Relaxed structures from a DFT study of Ta substituting for Al at the Σ5 (310)[001] symmetric tilt grain boundary in CsCl-type RuAl

They can include metastable forms and reference structures, such as a clean host or a free molecule. Learned potentials proposed many of the starting structures, and made any amorphous part.

A periodic cell (Al77Ru78Ta), relaxed in r2SCAN with the first 24 atoms held:
156
Lattice="8.9491 0 0 0 9.4332 0 0 0 25.0331" pbc="T T T"
Ru 1.492 8.683 0.612
Ru 4.475 8.683 0.612
Ru 7.458 8.683 0.612
Al 0 4.099 0.861
Al 2.983 4.099 0.861
Al 5.966 4.099 0.861
Ru 1.492 5.923 1.692
Ru 4.475 5.923 1.692
Ru 7.458 5.923 1.692
Al 0 0.98 1.961
Al 2.983 0.98 1.961
Al 5.966 0.98 1.961
Al 0 8.631 23.527
Al 2.983 8.631 23.527
Al 5.966 8.631 23.527
Ru 1.492 3.82 23.87
Ru 4.475 3.82 23.87
Ru 7.458 3.82 23.87
Al 0 1.786 24.472
Al 2.983 1.786 24.472
Al 5.966 1.786 24.472
Ru 0 6.539 24.729
Ru 2.983 6.539 24.729
Ru 5.966 6.539 24.729
Ru 1.492 2.955 2.533
Ru 4.475 2.957 2.531
Ru 7.458 2.955 2.533
Al 0 7.748 2.629
Al 2.984 7.747 2.629
Al 5.966 7.747 2.629
Al 0 4.806 3.612
Al 2.979 4.811 3.606
Al 5.971 4.811 3.606
Ru 1.493 0.096 3.678
Ru 4.475 0.096 3.679
Ru 7.457 0.096 3.678
Al 0 2.022 4.527
Al 2.985 2.024 4.523
Al 5.966 2.024 4.523
Ru 1.49 6.71 4.483
Ru 4.474 6.711 4.48
Ru 7.46 6.71 4.483
Ru 1.494 3.865 5.463
Ru 4.475 3.872 5.45
Ru 7.456 3.865 5.464
Al 0.001 8.539 5.537
Al 2.984 8.539 5.54
Al 5.966 8.539 5.54
Ru 1.498 1.031 6.413
Ru 4.476 1.03 6.412
Ru 7.454 1.03 6.413
Al 0.001 5.774 6.369
Al 2.981 5.775 6.361
Al 5.97 5.775 6.361
Al 0.002 2.896 7.334
Al 3.017 2.903 7.332
Al 5.935 2.903 7.332
Ru 1.496 7.602 7.403
Ru 4.475 7.599 7.395
Ru 7.456 7.601 7.403
Al 0.002 0.069 8.233
Ru 1.494 4.795 8.243
Ru 4.476 4.81 8.232
Ru 7.459 4.795 8.243
Al 3.014 0.08 8.274
Al 5.938 0.079 8.274
Ru 1.526 1.956 9.241
Ru 7.427 1.955 9.24
Al 0.002 6.576 9.286
Al 2.996 6.585 9.284
Al 5.956 6.585 9.284
Ru 4.477 1.977 9.358
Al 0.002 3.894 10.015
Al 2.992 3.932 10.009
Al 5.961 3.932 10.009
Ru 1.496 8.467 10.176
Ru 4.476 8.474 10.191
Ru 7.457 8.466 10.175
Al 2.994 0.811 11.026
Al 5.961 0.81 11.026
Ta 0.002 0.941 10.985
Ru 1.489 5.598 11.343
Ru 4.476 5.599 11.338
Ru 7.464 5.598 11.344
Al 0.002 7.615 11.96
Al 2.998 7.631 11.963
Al 5.954 7.631 11.963
Ru 3.014 2.917 12.226
Ru 5.937 2.917 12.226
Ru 0.002 2.999 12.305
Ru 1.506 0.78 13.179
Ru 4.478 0.761 13.161
Ru 7.45 0.782 13.18
Al 0.003 5.376 13.425
Al 2.99 5.352 13.392
Al 5.963 5.352 13.392
Ru 4.476 3.522 14.241
Ru 1.519 3.545 14.268
Ru 7.434 3.545 14.268
Al 0.002 8.465 14.489
Al 2.985 8.461 14.494
Al 5.969 8.461 14.493
Ru 1.499 6.492 15.094
Ru 4.477 6.491 15.086
Ru 7.455 6.491 15.094
Al 0.002 1.703 15.179
Al 2.991 1.694 15.185
Al 5.962 1.694 15.186
Al 0.002 4.642 16.167
Al 2.994 4.645 16.171
Al 5.959 4.645 16.171
Ru 1.492 9.341 16.225
Ru 4.477 9.337 16.224
Ru 7.462 9.341 16.226
Ru 1.494 2.731 17.028
Ru 4.477 2.728 17.029
Ru 7.459 2.731 17.028
Al 0.002 7.411 17.073
Al 2.985 7.413 17.076
Al 5.968 7.413 17.076
Ru 1.493 5.57 18.031
Ru 4.477 5.572 18.032
Ru 7.46 5.57 18.031
Al 0.002 0.89 18.083
Al 2.984 0.889 18.081
Al 5.968 0.889 18.081
Al 0.001 3.646 18.907
Al 2.984 3.646 18.907
Al 5.967 3.646 18.907
Ru 1.492 8.398 18.963
Ru 4.476 8.399 18.962
Ru 7.459 8.397 18.963
Ru 1.492 1.814 19.941
Ru 4.475 1.814 19.94
Ru 7.458 1.814 19.94
Al 0.001 6.549 19.924
Al 2.984 6.55 19.924
Al 5.967 6.55 19.925
Ru 1.492 4.612 20.772
Ru 4.475 4.612 20.771
Ru 7.458 4.612 20.772
Al 0.001 9.322 20.828
Al 2.984 9.322 20.827
Al 5.966 9.322 20.827
Al 0.001 2.829 21.825
Al 2.984 2.829 21.825
Al 5.966 2.829 21.825
Ru 1.492 7.45 21.878
Ru 4.475 7.451 21.877
Ru 7.458 7.45 21.878
Al 0 5.489 22.538
Al 2.984 5.489 22.538
Al 5.966 5.489 22.538
Ru 1.492 0.954 22.705
Ru 4.475 0.954 22.705
Ru 7.458 0.954 22.705

A slab (Al77Ru78Ta, net moment 4.2 μB), relaxed in r2SCAN with the first 24 atoms held:
156
Lattice="8.9491 0 0 0 9.4332 0 0 0 37.64" pbc="T T F"
Al 0.002 8.624 17.707
Al 2.985 8.624 17.707
Al 5.968 8.624 17.707
Ru 1.493 3.805 18.046
Ru 4.476 3.805 18.046
Ru 7.459 3.805 18.046
Al 0.002 1.776 18.647
Al 2.985 1.776 18.647
Al 5.968 1.776 18.647
Ru 0.002 6.536 18.913
Ru 2.985 6.536 18.913
Ru 5.968 6.536 18.913
Ru 1.493 8.679 19.827
Ru 4.476 8.679 19.827
Ru 7.459 8.679 19.827
Al 0.002 4.094 20.071
Al 2.985 4.094 20.071
Al 5.968 4.094 20.071
Ru 1.493 5.921 20.908
Ru 4.476 5.921 20.908
Ru 7.459 5.921 20.908
Al 0.002 0.979 21.171
Al 2.985 0.979 21.171
Al 5.968 0.979 21.171
Ru 0.004 2.755 6.495
Ru 2.986 2.755 6.495
Ru 5.97 2.755 6.495
Ru 1.495 0.966 7.483
Ru 4.478 0.966 7.483
Ru 7.461 0.966 7.483
Al 0.002 5.384 7.596
Al 2.985 5.384 7.596
Al 5.968 5.384 7.596
Ru 1.494 3.553 8.397
Ru 4.477 3.552 8.397
Ru 7.46 3.553 8.397
Al 0.003 8.409 8.424
Al 2.985 8.409 8.424
Al 5.968 8.409 8.424
Ru 1.494 6.486 9.228
Ru 4.477 6.486 9.228
Ru 7.46 6.486 9.228
Al 0.002 1.701 9.443
Al 2.985 1.701 9.443
Al 5.968 1.701 9.443
Al 0.002 4.645 10.338
Al 2.985 4.645 10.338
Al 5.968 4.645 10.338
Ru 1.494 9.275 10.314
Ru 4.477 9.275 10.314
Ru 7.46 9.275 10.314
Ru 1.493 2.733 11.223
Ru 4.476 2.733 11.223
Ru 7.459 2.733 11.223
Al 0.002 7.401 11.211
Al 2.985 7.401 11.211
Al 5.968 7.401 11.211
Al 0.002 0.842 12.195
Al 2.985 0.842 12.195
Al 5.968 0.842 12.195
Ru 1.493 5.556 12.2
Ru 4.476 5.556 12.2
Ru 7.459 5.556 12.2
Al 0.002 3.638 13.1
Al 2.985 3.638 13.1
Al 5.968 3.638 13.1
Ru 1.493 8.38 13.116
Ru 4.476 8.38 13.116
Ru 7.459 8.379 13.116
Ru 1.493 1.782 14.085
Ru 4.476 1.782 14.085
Ru 7.459 1.782 14.085
Al 0.002 6.535 14.093
Al 2.985 6.535 14.093
Al 5.968 6.535 14.093
Ru 1.493 4.602 14.955
Ru 4.476 4.602 14.955
Ru 7.459 4.602 14.955
Al 0.002 9.305 14.993
Al 2.985 9.305 14.993
Al 5.968 9.305 14.993
Al 0.002 2.809 15.983
Al 2.985 2.809 15.983
Al 5.968 2.809 15.983
Ru 1.493 7.439 16.049
Ru 4.476 7.439 16.049
Ru 7.459 7.439 16.049
Al 0.001 5.479 16.721
Al 2.984 5.479 16.721
Al 5.967 5.479 16.721
Ru 1.493 0.942 16.872
Ru 4.476 0.942 16.872
Ru 7.46 0.942 16.872
Ru 1.492 2.959 21.761
Ru 4.476 2.959 21.757
Ru 7.461 2.959 21.761
Al 0.002 7.742 21.861
Al 2.983 7.743 21.857
Al 5.969 7.744 21.857
Al 0.001 4.815 22.833
Al 2.981 4.814 22.835
Al 5.971 4.814 22.835
Ru 1.493 0.104 22.894
Ru 4.476 0.107 22.886
Ru 7.46 0.104 22.894
Ru 1.492 6.715 23.725
Ru 4.476 6.71 23.713
Ru 7.459 6.715 23.726
Al 0.002 2.021 23.762
Al 2.983 2.022 23.756
Al 5.97 2.021 23.756
Ru 1.492 3.869 24.703
Ru 4.476 3.865 24.691
Ru 7.46 3.87 24.702
Al 0.002 8.567 24.745
Al 3.005 8.563 24.733
Al 5.949 8.564 24.733
Al 0.002 5.778 25.603
Al 2.997 5.778 25.605
Al 5.957 5.778 25.605
Ru 1.498 1.03 25.66
Ru 4.476 1.027 25.653
Ru 7.456 1.031 25.661
Al 0.003 2.888 26.598
Al 3.004 2.884 26.585
Al 5.949 2.883 26.584
Ru 4.477 7.637 26.624
Ru 1.515 7.655 26.595
Ru 7.439 7.655 26.595
Ru 1.509 4.769 27.464
Ru 4.478 4.806 27.466
Ru 7.444 4.768 27.465
Al 0.003 0.102 27.556
Al 2.994 0.097 27.559
Al 5.962 0.098 27.559
Ta 0.003 6.626 28.462
Al 2.998 6.652 28.484
Al 5.957 6.651 28.484
Ru 1.499 2.015 28.571
Ru 4.478 2.014 28.554
Ru 7.457 2.016 28.571
Al 0.003 3.87 29.392
Al 3.006 3.897 29.35
Al 5.948 3.897 29.352
Ru 1.505 8.575 29.534
Ru 4.478 8.57 29.516
Ru 7.45 8.575 29.533
Al 0.002 0.959 30.203
Al 3.002 0.974 30.197
Al 5.953 0.974 30.198
Ru 1.51 5.664 30.391
Ru 4.477 5.684 30.356
Ru 7.445 5.663 30.391
Al 0.003 7.45 31.213
Al 3.006 7.455 31.174
Al 5.949 7.454 31.174

A slab (Al77Ru78Ta, net moment 4.3 μB), relaxed in r2SCAN with the first 24 atoms held:
156
Lattice="8.9491 0 0 0 9.4332 0 0 0 37.64" pbc="T T F"
Al 0.002 8.624 17.707
Al 2.985 8.624 17.707
Al 5.968 8.624 17.707
Ru 1.493 3.805 18.046
Ru 4.476 3.805 18.046
Ru 7.459 3.805 18.046
Al 0.002 1.776 18.647
Al 2.985 1.776 18.647
Al 5.968 1.776 18.647
Ru 0.002 6.536 18.913
Ru 2.985 6.536 18.913
Ru 5.968 6.536 18.913
Ru 1.493 8.679 19.827
Ru 4.476 8.679 19.827
Ru 7.459 8.679 19.827
Al 0.002 4.094 20.071
Al 2.985 4.094 20.071
Al 5.968 4.094 20.071
Ru 1.493 5.921 20.908
Ru 4.476 5.921 20.908
Ru 7.459 5.921 20.908
Al 0.002 0.979 21.171
Al 2.985 0.979 21.171
Al 5.968 0.979 21.171
Ru 0.003 2.748 6.455
Ru 3.02 2.775 6.452
Ru 5.936 2.775 6.452
Ru 1.532 0.952 7.439
Ru 7.423 0.952 7.44
Ru 4.478 0.985 7.46
Al 0.001 5.405 7.57
Al 2.998 5.426 7.567
Al 5.955 5.426 7.566
Ru 1.514 3.587 8.352
Ru 4.476 3.58 8.363
Ru 7.439 3.586 8.352
Al 0.002 8.38 8.375
Al 3.009 8.4 8.391
Al 5.943 8.4 8.39
Ru 1.499 6.495 9.211
Ru 4.477 6.484 9.228
Ru 7.455 6.495 9.211
Ta 0.002 1.679 9.435
Al 3.003 1.714 9.42
Al 5.951 1.714 9.421
Al 0.002 4.65 10.317
Al 2.987 4.646 10.321
Al 5.966 4.646 10.321
Ru 1.511 9.249 10.308
Ru 7.442 9.249 10.307
Ru 4.477 9.275 10.296
Ru 1.509 2.737 11.24
Ru 4.476 2.736 11.211
Ru 7.444 2.737 11.24
Al 0.002 7.384 11.207
Al 3.006 7.378 11.218
Al 5.946 7.378 11.218
Al 0.002 0.829 12.223
Al 3.003 0.837 12.196
Al 5.95 0.837 12.196
Ru 1.495 5.547 12.19
Ru 4.476 5.543 12.198
Ru 7.458 5.547 12.19
Al 0.002 3.646 13.11
Al 3.003 3.644 13.119
Al 5.949 3.644 13.119
Ru 1.497 8.376 13.106
Ru 4.476 8.374 13.119
Ru 7.456 8.376 13.106
Ru 1.496 1.785 14.08
Ru 4.476 1.78 14.091
Ru 7.455 1.785 14.079
Al 0.002 6.535 14.084
Al 2.984 6.531 14.09
Al 5.968 6.531 14.09
Ru 1.493 4.603 14.957
Ru 4.476 4.606 14.969
Ru 7.459 4.604 14.957
Al 0.002 9.306 14.989
Al 2.983 9.303 14.99
Al 5.97 9.303 14.99
Al 0.002 2.807 15.979
Al 2.984 2.81 15.985
Al 5.969 2.81 15.985
Ru 1.492 7.441 16.044
Ru 7.461 7.442 16.044
Ru 4.476 7.439 16.05
Al 0.002 5.48 16.72
Al 2.98 5.483 16.724
Al 5.972 5.483 16.724
Ru 1.494 0.942 16.871
Ru 4.476 0.942 16.872
Ru 7.46 0.942 16.871
Ru 1.493 2.96 21.758
Ru 4.476 2.96 21.757
Ru 7.46 2.96 21.757
Al 0.002 7.744 21.86
Al 2.985 7.744 21.86
Al 5.967 7.744 21.86
Al 0.002 4.818 22.831
Al 2.985 4.818 22.831
Al 5.968 4.818 22.831
Ru 1.493 0.104 22.896
Ru 4.476 0.104 22.896
Ru 7.459 0.104 22.896
Ru 1.493 6.716 23.721
Ru 4.476 6.716 23.721
Ru 7.459 6.716 23.721
Al 0.002 2.025 23.753
Al 2.985 2.025 23.753
Al 5.968 2.025 23.753
Ru 1.494 3.871 24.693
Ru 4.477 3.871 24.693
Ru 7.46 3.871 24.693
Al 0.002 8.561 24.753
Al 2.985 8.561 24.753
Al 5.968 8.561 24.753
Al 0.003 5.782 25.607
Al 2.986 5.782 25.607
Al 5.969 5.782 25.607
Ru 1.494 1.042 25.653
Ru 4.477 1.042 25.653
Ru 7.46 1.042 25.653
Al 0.003 2.914 26.589
Al 2.986 2.914 26.589
Al 5.969 2.914 26.589
Ru 1.494 7.639 26.611
Ru 4.477 7.639 26.611
Ru 7.46 7.639 26.611
Al 0.004 0.091 27.541
Al 2.987 0.091 27.541
Al 5.97 0.091 27.541
Ru 1.495 4.81 27.464
Ru 4.478 4.81 27.464
Ru 7.461 4.81 27.464
Ru 1.496 2.013 28.548
Ru 4.479 2.013 28.548
Ru 7.462 2.013 28.548
Al 0.003 6.653 28.464
Al 2.986 6.653 28.464
Al 5.969 6.653 28.464
Al 0.003 3.894 29.334
Al 2.986 3.894 29.334
Al 5.97 3.894 29.334
Ru 1.495 8.554 29.495
Ru 4.478 8.554 29.495
Ru 7.462 8.554 29.495
Al 0.003 0.944 30.169
Al 2.986 0.944 30.169
Al 5.969 0.944 30.169
Ru 1.496 5.667 30.341
Ru 4.479 5.667 30.341
Ru 7.462 5.667 30.341
Al 0.003 7.441 31.14
Al 2.986 7.441 31.14
Al 5.969 7.441 31.14

A slab (Al77Ru78Ta, net moment 3.6 μB), relaxed in r2SCAN with the first 24 atoms held:
156
Lattice="8.9491 0 0 0 9.4332 0 0 0 37.64" pbc="T T F"
Al 0.002 8.624 17.707
Al 2.985 8.624 17.707
Al 5.968 8.624 17.707
Ru 1.493 3.805 18.046
Ru 4.476 3.805 18.046
Ru 7.459 3.805 18.046
Al 0.002 1.776 18.647
Al 2.985 1.776 18.647
Al 5.968 1.776 18.647
Ru 0.002 6.536 18.913
Ru 2.985 6.536 18.913
Ru 5.968 6.536 18.913
Ru 1.493 8.679 19.827
Ru 4.476 8.679 19.827
Ru 7.459 8.679 19.827
Al 0.002 4.094 20.071
Al 2.985 4.094 20.071
Al 5.968 4.094 20.071
Ru 1.493 5.921 20.908
Ru 4.476 5.921 20.908
Ru 7.459 5.921 20.908
Al 0.002 0.979 21.171
Al 2.985 0.979 21.171
Al 5.968 0.979 21.171
Ru 0.003 2.773 6.496
Ru 3.018 2.815 6.475
Ru 5.937 2.814 6.475
Ru 1.534 0.989 7.479
Ru 4.478 1.015 7.469
Ru 7.42 0.989 7.481
Al 0.002 5.367 7.554
Al 3.004 5.376 7.57
Al 5.948 5.375 7.57
Ru 1.502 3.569 8.403
Ru 4.476 3.555 8.42
Ru 7.451 3.569 8.403
Ta 0.002 8.41 8.364
Al 3.02 8.406 8.369
Al 5.933 8.407 8.37
Ru 1.505 6.473 9.218
Ru 4.477 6.481 9.216
Ru 7.449 6.472 9.217
Al 0.002 1.734 9.426
Al 3 1.713 9.451
Al 5.953 1.713 9.452
Al 0.002 4.632 10.34
Ru 1.491 9.268 10.274
Ru 4.476 9.273 10.301
Ru 7.463 9.268 10.274
Al 2.999 4.628 10.354
Al 5.954 4.628 10.354
Ru 1.496 2.72 11.222
Ru 4.476 2.727 11.242
Ru 7.457 2.72 11.223
Al 0.001 7.395 11.216
Al 2.997 7.399 11.212
Al 5.957 7.4 11.212
Al 0.002 0.839 12.188
Al 2.996 0.842 12.208
Al 5.957 0.842 12.208
Ru 1.49 5.559 12.191
Ru 4.477 5.556 12.206
Ru 7.461 5.558 12.191
Al 0.002 3.636 13.096
Al 2.979 3.639 13.105
Al 5.973 3.639 13.105
Ru 1.49 8.38 13.101
Ru 4.476 8.376 13.118
Ru 7.462 8.38 13.101
Ru 1.492 1.779 14.085
Ru 4.476 1.785 14.096
Ru 7.461 1.779 14.085
Al 0.002 6.535 14.093
Al 2.981 6.536 14.091
Al 5.971 6.536 14.091
Ru 1.492 4.602 14.956
Ru 4.476 4.602 14.957
Ru 7.46 4.602 14.956
Al 0.002 9.303 14.988
Al 2.983 9.303 14.991
Al 5.97 9.303 14.99
Al 0.002 2.808 15.981
Al 2.981 2.811 15.986
Al 5.972 2.811 15.985
Ru 1.493 7.441 16.047
Ru 4.476 7.44 16.049
Ru 7.46 7.441 16.047
Al 0.002 5.481 16.72
Al 2.984 5.481 16.72
Al 5.968 5.481 16.72
Ru 1.493 0.942 16.872
Ru 4.476 0.943 16.872
Ru 7.46 0.942 16.872
Ru 1.493 2.96 21.758
Ru 4.476 2.96 21.757
Ru 7.46 2.96 21.758
Al 0.001 7.744 21.859
Al 2.984 7.744 21.859
Al 5.968 7.744 21.859
Al 0.002 4.818 22.831
Al 2.985 4.818 22.831
Al 5.968 4.818 22.831
Ru 1.493 0.104 22.896
Ru 4.476 0.104 22.896
Ru 7.459 0.104 22.896
Ru 1.493 6.716 23.72
Ru 4.476 6.716 23.72
Ru 7.459 6.716 23.721
Al 0.002 2.025 23.753
Al 2.985 2.025 23.753
Al 5.968 2.025 23.753
Ru 1.494 3.871 24.693
Ru 4.477 3.871 24.693
Ru 7.46 3.871 24.693
Al 0.002 8.561 24.753
Al 2.985 8.561 24.753
Al 5.968 8.561 24.753
Al 0.003 5.782 25.606
Al 2.986 5.782 25.606
Al 5.969 5.782 25.607
Ru 1.494 1.042 25.653
Ru 4.477 1.042 25.653
Ru 7.46 1.042 25.653
Al 0.003 2.914 26.589
Al 2.986 2.914 26.589
Al 5.969 2.914 26.589
Ru 1.494 7.639 26.611
Ru 4.477 7.639 26.611
Ru 7.46 7.639 26.611
Al 0.004 0.091 27.541
Al 2.987 0.091 27.541
Al 5.97 0.091 27.541
Ru 1.495 4.809 27.464
Ru 4.478 4.809 27.464
Ru 7.461 4.809 27.464
Ru 1.496 2.013 28.548
Ru 4.479 2.013 28.548
Ru 7.462 2.013 28.548
Al 0.003 6.653 28.464
Al 2.986 6.653 28.464
Al 5.969 6.653 28.464
Al 0.004 3.894 29.334
Al 2.987 3.894 29.334
Al 5.97 3.894 29.334
Ru 1.496 8.554 29.495
Ru 4.479 8.554 29.495
Ru 7.462 8.554 29.495
Al 0.003 0.944 30.169
Al 2.986 0.944 30.169
Al 5.969 0.944 30.169
Ru 1.496 5.667 30.341
Ru 4.479 5.667 30.341
Ru 7.462 5.667 30.341
Al 0.003 7.441 31.14
Al 2.986 7.441 31.14
Al 5.969 7.441 31.14

A slab (Al77Ru78Ta, net moment 1.6 μB), relaxed in r2SCAN with the first 24 atoms held:
156
Lattice="8.9491 0 0 0 9.4332 0 0 0 37.64" pbc="T T F"
Al 0.002 8.624 17.707
Al 2.985 8.624 17.707
Al 5.968 8.624 17.707
Ru 1.493 3.805 18.046
Ru 4.476 3.805 18.046
Ru 7.459 3.805 18.046
Al 0.002 1.776 18.647
Al 2.985 1.776 18.647
Al 5.968 1.776 18.647
Ru 0.002 6.536 18.913
Ru 2.985 6.536 18.913
Ru 5.968 6.536 18.913
Ru 1.493 8.679 19.827
Ru 4.476 8.679 19.827
Ru 7.459 8.679 19.827
Al 0.002 4.094 20.071
Al 2.985 4.094 20.071
Al 5.968 4.094 20.071
Ru 1.493 5.921 20.908
Ru 4.476 5.921 20.908
Ru 7.459 5.921 20.908
Al 0.002 0.979 21.171
Al 2.985 0.979 21.171
Al 5.968 0.979 21.171
Ru 0.003 2.744 6.478
Ru 3.015 2.725 6.491
Ru 5.941 2.724 6.491
Ru 4.478 0.94 7.482
Ru 7.467 0.95 7.491
Ru 1.49 0.95 7.491
Al 0.002 5.387 7.609
Al 2.978 5.396 7.608
Al 5.976 5.395 7.608
Ru 1.495 3.553 8.384
Ru 4.477 3.56 8.378
Ru 7.459 3.553 8.384
Al 0.003 8.407 8.428
Al 2.979 8.402 8.437
Al 5.976 8.402 8.437
Ru 1.492 6.487 9.237
Ru 4.477 6.486 9.234
Ru 7.463 6.487 9.237
Al 0.003 1.703 9.437
Al 2.983 1.7 9.435
Al 5.971 1.7 9.434
Al 0.002 4.638 10.334
Al 2.983 4.641 10.336
Al 5.971 4.641 10.336
Ru 1.493 9.276 10.32
Ru 4.477 9.276 10.316
Ru 7.462 9.277 10.321
Ru 1.494 2.732 11.219
Ru 4.477 2.733 11.215
Ru 7.459 2.732 11.219
Al 0.002 7.401 11.218
Al 2.985 7.401 11.216
Al 5.969 7.401 11.216
Al 0.002 0.844 12.197
Al 2.986 0.844 12.194
Al 5.967 0.844 12.194
Ru 1.493 5.554 12.2
Ru 4.476 5.555 12.199
Ru 7.46 5.554 12.2
Al 0.002 3.636 13.098
Al 2.986 3.637 13.097
Al 5.967 3.637 13.097
Ru 1.494 8.38 13.118
Ru 4.476 8.38 13.117
Ru 7.459 8.38 13.118
Ru 1.494 1.783 14.085
Ru 4.476 1.783 14.084
Ru 7.458 1.783 14.085
Al 0.002 6.535 14.093
Al 2.985 6.535 14.092
Al 5.967 6.535 14.092
Ru 1.493 4.601 14.954
Ru 4.476 4.601 14.954
Ru 7.459 4.601 14.954
Al 0.002 9.306 14.994
Al 2.986 9.306 14.994
Al 5.967 9.306 14.994
Al 0.002 2.809 15.983
Al 2.985 2.809 15.983
Al 5.968 2.809 15.983
Ru 1.493 7.439 16.049
Ru 4.476 7.439 16.049
Ru 7.459 7.439 16.049
Al 0.001 5.478 16.72
Al 2.985 5.478 16.72
Al 5.968 5.478 16.72
Ru 1.494 0.942 16.872
Ru 4.476 0.942 16.872
Ru 7.46 0.942 16.872
Ru 1.493 2.959 21.761
Ru 4.476 2.959 21.757
Ru 7.461 2.959 21.761
Al 0.002 7.742 21.861
Al 2.983 7.743 21.858
Al 5.969 7.744 21.858
Al 0.002 4.816 22.833
Al 2.981 4.814 22.835
Al 5.97 4.814 22.835
Ru 1.493 0.104 22.894
Ru 4.476 0.106 22.886
Ru 7.46 0.104 22.894
Ru 1.492 6.715 23.726
Ru 4.476 6.71 23.714
Ru 7.46 6.715 23.726
Al 0.002 2.022 23.762
Al 2.983 2.022 23.755
Al 5.97 2.022 23.756
Ru 1.493 3.87 24.703
Ru 4.476 3.865 24.69
Ru 7.46 3.87 24.702
Al 0.002 8.567 24.746
Al 3.004 8.564 24.734
Al 5.949 8.564 24.734
Al 0.002 5.779 25.604
Al 2.997 5.778 25.605
Al 5.957 5.778 25.605
Ru 1.498 1.031 25.66
Ru 4.476 1.028 25.653
Ru 7.457 1.032 25.661
Al 0.003 2.889 26.597
Al 3.004 2.885 26.585
Al 5.949 2.884 26.584
Ru 4.477 7.637 26.625
Ru 1.515 7.655 26.597
Ru 7.439 7.655 26.597
Ru 1.51 4.77 27.465
Ru 4.478 4.806 27.466
Ru 7.444 4.768 27.465
Al 0.003 0.102 27.557
Al 2.993 0.098 27.559
Al 5.962 0.099 27.559
Ta 0.003 6.627 28.464
Al 2.997 6.652 28.485
Al 5.957 6.652 28.485
Ru 1.499 2.016 28.57
Ru 4.478 2.014 28.553
Ru 7.456 2.017 28.57
Al 0.003 3.871 29.392
Al 3.007 3.898 29.352
Al 5.947 3.898 29.354
Ru 1.505 8.577 29.537
Ru 4.478 8.571 29.515
Ru 7.451 8.576 29.536
Al 0.002 0.962 30.202
Al 3.003 0.975 30.197
Al 5.953 0.975 30.198
Ru 1.51 5.664 30.393
Ru 4.477 5.685 30.358
Ru 7.446 5.664 30.393
Al 0.003 7.45 31.215
Al 3.006 7.456 31.175
Al 5.948 7.455 31.174
